Relaxed structures from a DFT study of Zn on Ge's site at the 30° Shockley partial in Ge (Fd-3m)

They can include metastable forms and reference structures, such as a clean host or a free molecule. Learned potentials proposed many of the starting structures, and made any amorphous part.

The defect in the dipole's cell (Ge575Zn, charge +2), relaxed in r2SCAN:
576
Lattice="21.4749 -19.7064 0.976 20.3655 19.7064 -0.8394 0 0 16.0607" pbc="T T T"
Ge 12.513 9.426 -0.336
Ge 28.772 10.247 -0.285
Ge 17.224 6.148 -0.164
Ge 26.497 6.955 -0.191
Ge 19.524 9.419 -0.153
Ge 26.472 9.408 -0.2
Ge 14.851 10.239 -0.219
Ge 14.875 12.712 -0.2
Ge 21.944 2.86 -0.051
Ge 17.28 3.689 -0.092
Ge 24.25 3.679 -0.078
Ge 24.19 6.136 -0.136
Ge 19.546 6.959 -0.135
Ge 21.844 10.232 -0.15
Ge 21.852 12.693 -0.12
Ge 17.214 13.521 -0.133
Ge 24.167 13.512 -0.149
Ge 17.278 15.985 -0.055
Ge 24.208 15.971 -0.078
Ge 19.618 16.81 -0.03
Ge 19.748 -0.413 0.088
Ge 15.2 0.409 0.076
Ge 22.051 0.403 0.066
Ge 19.89 -2.869 0.196
Ge 12.936 -0.426 0.156
Ge 12.971 -2.899 0.288
Ge 26.889 -2.871 0.273
Ge 29.325 -6.955 0.431
Ge 10.746 -6.302 0.458
Ge 31.658 -6.099 0.536
Ge 10.741 -3.893 0.46
Ge 31.649 -3.605 0.463
Ge 8.41 -7.025 0.581
Ge 6.142 -2.893 0.696
Ge 34.022 -2.833 0.865
Ge 6.209 -0.407 0.873
Ge 3.952 0.43 0.972
Ge 41.291 -0.424 1.102
Ge 39.003 0.421 1.161
Ge 4.235 2.888 1.206
Ge 34.246 -0.377 1.316
Ge 6.603 3.687 1.283
Ge 6.65 6.156 1.375
Ge 34.556 3.762 1.491
Ge 34.58 6.203 1.54
Ge 8.998 6.94 1.585
Ge 11.346 10.267 1.645
Ge 32.243 3.007 1.712
Ge 13.713 6.141 1.748
Ge 29.951 7.024 1.683
Ge 29.938 9.461 1.703
Ge 9.603 -0.651 1.793
Ge 11.437 2.815 1.754
Ge 13.757 3.675 1.835
Ge 27.665 6.151 1.81
Ge 16.041 6.961 1.827
Ge 16.028 9.427 1.802
Ge 18.357 10.239 1.85
Ge 25.313 10.224 1.816
Ge 25.313 12.676 1.842
Ge 18.458 2.866 1.94
Ge 25.417 2.863 1.934
Ge 20.772 3.68 1.945
Ge 27.714 3.692 1.861
Ge 20.713 6.138 1.882
Ge 23.026 6.952 1.871
Ge 23.002 9.409 1.856
Ge 18.373 12.702 1.878
Ge 20.699 13.518 1.895
Ge 30.074 -0.397 2.027
Ge 25.537 0.403 2.037
Ge 20.755 15.978 1.972
Ge 23.076 16.807 1.951
Ge 16.287 -0.415 2.135
Ge 23.24 -0.418 2.073
Ge 11.75 0.387 2.136
Ge 18.587 0.411 2.094
Ge 18.759 -16.816 2.193
Ge 21.082 -15.986 2.169
Ge 21.066 -3.689 2.214
Ge 16.422 -2.872 2.228
Ge 23.38 -2.874 2.221
Ge 21.137 -13.527 2.252
Ge 16.522 -12.689 2.305
Ge 23.463 -12.71 2.268
Ge 16.523 -10.237 2.334
Ge 23.48 -10.246 2.302
Ge 18.835 -9.419 2.296
Ge 18.81 -6.963 2.283
Ge 25.798 -6.969 2.329
Ge 14.173 -6.162 2.348
Ge 21.124 -6.147 2.274
Ge 14.129 -3.707 2.294
Ge 28.084 -3.682 2.325
Ge 25.809 -9.436 2.351
Ge 28.126 -6.15 2.411
Ge 9.583 -3.008 2.434
Ge 30.406 -2.824 2.408
Ge 32.226 0.646 2.35
Ge 30.493 -10.28 2.516
Ge 11.895 -9.461 2.456
Ge 11.882 -7.02 2.48
Ge 32.84 -6.953 2.574
Ge 7.253 -6.217 2.606
Ge 7.279 -3.777 2.652
Ge 35.187 -6.163 2.774
Ge 7.581 0.378 2.8
Ge 35.23 -3.693 2.855
Ge 37.6 -2.895 2.934
Ge 2.836 -0.426 2.971
Ge 0.552 0.418 3.03
Ge 37.886 -0.436 3.157
Ge 35.624 0.4 3.25
Ge 7.804 2.826 3.275
Ge 35.693 2.883 3.449
Ge 10.178 6.084 3.627
Ge 33.427 7.008 3.568
Ge 10.175 3.586 3.688
Ge 31.102 3.881 3.698
Ge 31.089 6.29 3.697
Ge 12.511 6.94 3.729
Ge 12.514 9.426 3.681
Ge 28.783 10.247 3.736
Ge 26.504 6.963 3.824
Ge 26.477 9.417 3.815
Ge 14.851 10.242 3.798
Ge 14.871 12.714 3.821
Ge 14.951 2.859 3.886
Ge 28.869 2.887 3.872
Ge 17.273 3.682 3.927
Ge 24.253 3.681 3.937
Ge 17.218 6.144 3.853
Ge 24.197 6.139 3.878
Ge 19.541 6.957 3.881
Ge 19.524 9.418 3.861
Ge 21.845 10.234 3.866
Ge 21.859 12.695 3.893
Ge 17.21 13.52 3.889
Ge 24.177 13.513 3.864
Ge 24.23 15.974 3.932
Ge 28.909 0.412 4.019
Ge 21.949 2.862 3.963
Ge 17.266 15.982 3.971
Ge 19.604 16.808 3.991
Ge 19.786 -0.412 4.094
Ge 26.639 -0.415 4.09
Ge 15.077 0.406 4.125
Ge 22.083 0.406 4.075
Ge 22.22 -16.817 4.172
Ge 17.628 -15.98 4.222
Ge 24.558 -15.988 4.195
Ge 17.592 -3.693 4.236
Ge 19.896 -2.868 4.21
Ge 12.769 -0.45 4.234
Ge 17.668 -13.522 4.296
Ge 24.621 -13.525 4.281
Ge 19.983 -12.702 4.267
Ge 26.96 -12.716 4.347
Ge 19.992 -10.242 4.301
Ge 22.312 -9.427 4.306
Ge 15.343 -6.971 4.344
Ge 22.292 -6.967 4.291
Ge 24.615 -6.156 4.321
Ge 17.649 -6.148 4.292
Ge 24.56 -3.695 4.252
Ge 12.972 -2.898 4.31
Ge 26.877 -2.866 4.294
Ge 13.066 -10.265 4.434
Ge 26.986 -10.244 4.373
Ge 15.365 -9.423 4.351
Ge 29.334 -6.948 4.445
Ge 29.325 -9.433 4.494
Ge 10.701 -6.173 4.484
Ge 31.672 -6.095 4.543
Ge 10.685 -3.709 4.492
Ge 31.684 -3.6 4.479
Ge 8.404 -7.013 4.601
Ge 6.188 -2.926 4.704
Ge 6.405 -0.457 4.82
Ge 34.074 -2.856 4.865
Ge 4.102 0.408 4.937
Ge 32.307 0.637 4.927
Ge 34.452 -0.422 5.236
Ge 41.233 -0.426 5.157
Ge 38.949 0.417 5.225
Ge 4.258 2.877 5.209
Ge 6.618 3.679 5.278
Ge 6.659 6.151 5.378
Ge 34.583 3.771 5.477
Ge 32.287 2.988 5.609
Ge 34.59 6.209 5.552
Ge 9.003 6.94 5.593
Ge 29.952 7.02 5.741
Ge 29.94 9.457 5.736
Ge 11.345 10.273 5.66
Ge 11.405 2.797 5.785
Ge 13.701 6.129 5.768
Ge 27.661 6.154 5.83
Ge 16.033 6.953 5.845
Ge 16.025 9.42 5.816
Ge 25.312 10.221 5.833
Ge 30.268 -0.363 5.948
Ge 13.738 3.656 5.856
Ge 27.708 3.698 5.879
Ge 20.715 6.139 5.896
Ge 23.029 6.952 5.885
Ge 23.001 9.408 5.871
Ge 18.356 10.233 5.865
Ge 18.377 12.695 5.891
Ge 25.308 12.673 5.864
Ge 20.703 13.516 5.907
Ge 18.464 2.867 5.953
Ge 25.414 2.865 5.954
Ge 20.776 3.683 5.96
Ge 20.762 15.977 5.98
Ge 23.086 16.807 5.957
Ge 16.323 -0.416 6.104
Ge 23.221 -0.418 6.113
Ge 18.613 0.412 6.081
Ge 25.511 0.407 6.093
Ge 18.753 -16.817 6.215
Ge 21.076 -15.983 6.192
Ge 21.065 -3.689 6.231
Ge 16.426 -2.873 6.235
Ge 23.377 -2.874 6.239
Ge 21.133 -13.523 6.27
Ge 16.528 -12.684 6.317
Ge 23.46 -12.703 6.287
Ge 23.482 -10.239 6.318
Ge 18.836 -9.418 6.313
Ge 18.81 -6.962 6.303
Ge 25.808 -6.958 6.343
Ge 21.123 -6.147 6.292
Ge 14.134 -3.711 6.314
Ge 28.106 -3.659 6.337
Ge 11.578 0.361 6.259
Ge 16.525 -10.234 6.35
Ge 11.896 -9.467 6.446
Ge 25.813 -9.426 6.368
Ge 11.886 -7.028 6.445
Ge 14.178 -6.166 6.356
Ge 28.14 -6.133 6.422
Ge 30.442 -2.802 6.41
Ge 30.494 -10.278 6.529
Ge 32.835 -6.946 6.596
Ge 7.246 -6.222 6.632
Ge 9.55 -2.998 6.581
Ge 7.256 -3.784 6.706
Ge 35.181 -6.161 6.798
Ge 35.225 -3.692 6.89
Ge 2.903 -0.424 6.929
Ge 7.395 0.415 6.923
Ge 37.585 -2.886 6.961
Ge 0.617 0.418 6.998
Ge 37.761 -0.417 7.215
Ge 9.534 -0.645 7.255
Ge 35.464 0.44 7.327
Ge 7.768 2.849 7.308
Ge 35.657 2.91 7.473
Ge 10.168 6.089 7.646
Ge 33.432 7.003 7.585
Ge 10.156 3.595 7.711
Ge 31.164 3.702 7.702
Ge 31.135 6.161 7.697
Ge 12.505 6.942 7.745
Ge 12.512 9.428 7.695
Ge 26.499 6.955 7.845
Ge 26.474 9.408 7.833
Ge 14.851 10.237 7.812
Ge 28.773 10.248 7.752
Ge 14.876 12.707 7.832
Ge 14.965 2.859 7.898
Ge 28.876 2.887 7.878
Ge 17.28 3.69 7.94
Ge 17.224 6.149 7.868
Ge 24.192 6.136 7.896
Ge 19.546 6.96 7.897
Ge 19.524 9.42 7.878
Ge 21.844 10.233 7.882
Ge 21.851 12.693 7.912
Ge 17.215 13.518 7.898
Ge 24.166 13.512 7.883
Ge 29.077 0.436 7.981
Ge 21.946 2.86 7.981
Ge 24.252 3.68 7.957
Ge 17.278 15.98 7.977
Ge 24.207 15.971 7.954
Ge 19.618 16.809 8
Ge 19.748 -0.413 8.122
Ge 26.766 -0.407 8.067
Ge 15.198 0.41 8.108
Ge 22.05 0.403 8.103
Ge 22.234 -16.817 8.18
Ge 17.611 -15.984 8.241
Ge 24.571 -15.99 8.199
Ge 19.89 -2.869 8.226
Ge 12.935 -0.425 8.188
Ge 17.661 -13.524 8.313
Ge 24.628 -13.527 8.288
Ge 19.979 -12.703 8.285
Ge 19.994 -10.243 8.316
Ge 22.315 -9.425 8.322
Ge 22.3 -6.963 8.305
Ge 17.64 -6.147 8.308
Ge 24.623 -6.149 8.334
Ge 17.585 -3.689 8.252
Ge 24.573 -3.686 8.263
Ge 12.97 -2.898 8.319
Ge 26.896 -2.862 8.308
Ge 26.967 -12.723 8.356
Ge 26.989 -10.249 8.385
Ge 15.36 -9.428 8.368
Ge 15.333 -6.976 8.362
Ge 13.052 -10.254 8.451
Ge 29.325 -9.433 8.508
Ge 29.33 -6.946 8.461
Ge 10.746 -6.302 8.49
Ge 10.741 -3.893 8.492
Ge 31.669 -3.587 8.507
Ge 8.411 -7.024 8.616
Ge 31.662 -6.085 8.563
Ge 6.141 -2.892 8.729
Ge 34.047 -2.83 8.889
Ge 6.207 -0.406 8.904
Ge 3.948 0.429 9.003
Ge 41.3 -0.425 9.131
Ge 39.016 0.417 9.188
Ge 4.234 2.888 9.236
Ge 34.283 -0.383 9.326
Ge 6.602 3.688 9.313
Ge 6.65 6.157 9.404
Ge 34.553 3.749 9.524
Ge 34.585 6.19 9.574
Ge 8.998 6.941 9.614
Ge 32.26 2.942 9.737
Ge 29.966 6.998 9.711
Ge 29.946 9.442 9.732
Ge 11.344 10.274 9.675
Ge 9.602 -0.651 9.824
Ge 11.436 2.816 9.785
Ge 13.712 6.142 9.778
Ge 27.673 6.143 9.841
Ge 16.027 9.428 9.835
Ge 25.314 10.222 9.848
Ge 13.755 3.675 9.866
Ge 27.731 3.685 9.904
Ge 20.713 6.138 9.913
Ge 16.04 6.962 9.859
Ge 23.028 6.952 9.903
Ge 23.002 9.408 9.887
Ge 18.356 10.24 9.882
Ge 18.371 12.703 9.911
Ge 25.313 12.675 9.874
Ge 20.697 13.518 9.927
Ge 18.459 2.866 9.971
Ge 25.43 2.86 9.964
Ge 20.774 3.68 9.977
Ge 20.752 15.979 10.004
Ge 23.074 16.807 9.982
Ge 23.261 -0.416 10.101
Ge 30.148 -0.363 10.064
Ge 18.587 0.411 10.126
Ge 25.569 0.402 10.068
Ge 18.76 -16.816 10.223
Ge 21.082 -15.987 10.201
Ge 21.069 -3.687 10.242
Ge 23.385 -2.873 10.25
Ge 16.286 -0.415 10.167
Ge 11.748 0.387 10.168
Ge 21.139 -13.526 10.282
Ge 16.523 -12.69 10.336
Ge 23.464 -12.709 10.299
Ge 23.482 -10.245 10.332
Ge 18.836 -9.419 10.326
Ge 18.813 -6.962 10.313
Ge 21.127 -6.146 10.303
Ge 14.128 -3.708 10.325
Ge 16.422 -2.872 10.258
Ge 16.525 -10.238 10.365
Ge 25.811 -9.433 10.38
Ge 25.802 -6.966 10.358
Ge 14.173 -6.164 10.378
Ge 28.129 -6.143 10.441
Ge 28.099 -3.674 10.356
Ge 30.417 -2.803 10.446
Ge 32.323 0.606 10.436
Ge 30.492 -10.277 10.545
Ge 11.896 -9.464 10.486
Ge 11.883 -7.023 10.51
Ge 9.582 -3.009 10.465
Ge 32.835 -6.943 10.608
Ge 7.253 -6.218 10.639
Ge 7.278 -3.777 10.684
Ge 35.184 -6.165 10.804
Ge 7.579 0.378 10.831
Ge 35.231 -3.696 10.886
Ge 37.601 -2.893 10.966
Ge 2.832 -0.426 11.004
Ge 0.547 0.416 11.063
Ge 37.905 -0.438 11.186
Ge 35.639 0.379 11.283
Ge 7.804 2.827 11.305
Ge 35.68 2.87 11.489
Ge 33.431 7.003 11.599
Ge 10.174 3.586 11.719
Ge 31.147 3.837 11.749
Ge 10.177 6.085 11.657
Ge 31.104 6.254 11.726
Ge 12.513 9.429 11.711
Ge 12.511 6.942 11.759
Ge 26.479 9.412 11.846
Ge 14.848 10.245 11.83
Ge 28.787 10.235 11.762
Ge 14.95 2.859 11.916
Ge 28.897 2.868 11.909
Ge 17.218 6.144 11.883
Ge 24.202 6.135 11.908
Ge 19.541 6.956 11.912
Ge 26.51 6.957 11.855
Ge 19.523 9.418 11.892
Ge 21.844 10.233 11.896
Ge 14.866 12.72 11.854
Ge 21.857 12.695 11.924
Ge 17.206 13.522 11.921
Ge 24.176 13.513 11.895
Ge 21.955 2.862 11.993
Ge 17.273 3.682 11.957
Ge 24.262 3.677 11.967
Ge 17.261 15.986 12.005
Ge 24.228 15.974 11.963
Ge 19.6 16.809 12.024
Ge 19.793 -0.411 12.122
Ge 26.686 -0.413 12.119
Ge 22.095 0.406 12.101
Ge 28.978 0.396 12.096
Ge 22.218 -16.817 12.203
Ge 24.557 -15.989 12.226
Ge 19.899 -2.868 12.239
Ge 15.075 0.406 12.155
Ge 17.614 -15.985 12.251
Ge 17.669 -13.525 12.326
Ge 24.62 -13.526 12.311
Ge 19.984 -12.703 12.297
Ge 19.994 -10.241 12.33
Ge 22.314 -9.427 12.335
Ge 22.294 -6.965 12.32
Ge 17.651 -6.147 12.321
Ge 17.594 -3.691 12.265
Ge 24.565 -3.693 12.279
Ge 12.972 -2.9 12.34
Ge 26.885 -2.868 12.326
Ge 12.768 -0.45 12.264
Ge 26.959 -12.718 12.377
Ge 26.985 -10.246 12.403
Ge 15.368 -9.423 12.382
Ge 15.345 -6.97 12.374
Ge 24.617 -6.156 12.35
Ge 13.069 -10.267 12.464
Ge 29.323 -9.434 12.524
Ge 29.33 -6.949 12.475
Ge 10.701 -6.176 12.513
Ge 10.685 -3.711 12.522
Ge 31.675 -3.587 12.527
Ge 8.407 -7.021 12.63
Ge 31.662 -6.084 12.577
Ge 6.186 -2.925 12.734
Ge 34.072 -2.845 12.886
Ge 6.403 -0.456 12.852
Ge 4.1 0.408 12.969
Zn 32.271 0.616 12.988
Ge 34.412 -0.415 13.231
Ge 41.228 -0.426 13.196
Ge 4.258 2.878 13.24
Ge 38.939 0.415 13.264
Ge 6.617 3.679 13.309
Ge 6.659 6.152 13.409
Ge 34.543 3.777 13.503
Ge 34.6 6.211 13.583
Ge 9.003 6.94 13.624
Ge 32.284 2.899 13.691
Ge 11.344 10.273 13.691
Ge 11.405 2.797 13.815
Ge 13.701 6.129 13.798
Ge 29.96 7.003 13.763
Ge 16.025 9.421 13.847
Ge 29.944 9.446 13.763
Ge 13.738 3.656 13.885
Ge 27.722 3.688 13.906
Ge 20.716 6.139 13.925
Ge 27.666 6.147 13.861
Ge 16.032 6.953 13.875
Ge 23.03 6.95 13.912
Ge 23.001 9.407 13.9
Ge 18.356 10.233 13.895
Ge 25.312 10.219 13.861
Ge 18.375 12.697 13.922
Ge 25.308 12.671 13.893
Ge 20.702 13.516 13.938
Ge 18.464 2.867 13.982
Ge 25.423 2.862 13.985
Ge 20.777 3.681 13.987
Ge 20.761 15.977 14.011
Ge 23.085 16.807 13.987
Ge 16.324 -0.416 14.133
Ge 23.231 -0.417 14.139
Ge 30.344 -0.357 14.068
Ge 18.615 0.411 14.108
Ge 25.529 0.403 14.113
Ge 18.746 -16.817 14.244
Ge 21.07 -15.986 14.222
Ge 21.131 -13.526 14.3
Ge 16.534 -12.677 14.346
Ge 23.457 -12.708 14.317
Ge 23.478 -10.245 14.348
Ge 18.841 -9.413 14.343
Ge 18.813 -6.958 14.333
Ge 21.127 -6.145 14.322
Ge 14.134 -3.711 14.344
Ge 21.067 -3.687 14.261
Ge 16.427 -2.874 14.265
Ge 23.381 -2.874 14.267
Ge 11.578 0.361 14.289
Ge 16.531 -10.227 14.38
Ge 25.807 -9.437 14.398
Ge 25.798 -6.971 14.374
Ge 14.178 -6.167 14.386
Ge 28.096 -3.687 14.366
Ge 11.897 -9.469 14.475
Ge 11.886 -7.028 14.475
Ge 28.127 -6.154 14.455
Ge 30.406 -2.8 14.456
Ge 30.493 -10.278 14.559
Ge 32.83 -6.945 14.623
Ge 9.55 -2.999 14.61
Ge 7.246 -6.225 14.659
Ge 7.257 -3.786 14.734
Ge 35.173 -6.152 14.831
Ge 35.214 -3.674 14.921
Ge 37.576 -2.88 14.995
Ge 2.901 -0.424 14.962
Ge 0.614 0.418 15.034
Ge 7.396 0.415 14.953
Ge 9.534 -0.646 15.284
Ge 37.729 -0.41 15.251
Ge 35.406 0.445 15.338
Ge 7.77 2.849 15.339
Ge 35.64 2.912 15.496
Ge 33.428 7.007 15.609
Ge 10.157 3.594 15.741
Ge 31.159 3.726 15.711
Ge 10.169 6.089 15.676
Ge 31.126 6.18 15.746
Ge 12.506 6.941 15.775
Ge 14.965 2.859 15.928
Ge 28.879 2.878 15.915
Ge 29.042 0.415 15.992
Ge 26.738 -0.414 16.115
Ge 22.232 -16.816 16.209
Ge 24.57 -15.991 16.229
Ge 17.601 -15.986 16.27
Ge 17.659 -13.525 16.343
Ge 24.626 -13.528 16.319
Ge 19.977 -12.705 16.315
Ge 19.992 -10.243 16.347
Ge 22.296 -6.966 16.336
Ge 17.64 -6.146 16.338
Ge 17.585 -3.689 16.283
Ge 24.565 -3.691 16.295
Ge 26.966 -12.726 16.387
Ge 26.986 -10.252 16.416
Ge 15.361 -9.426 16.398
Ge 22.313 -9.428 16.352
Ge 15.334 -6.974 16.392
Ge 24.619 -6.154 16.365
Ge 13.052 -10.25 16.481
Ge 29.323 -9.44 16.54
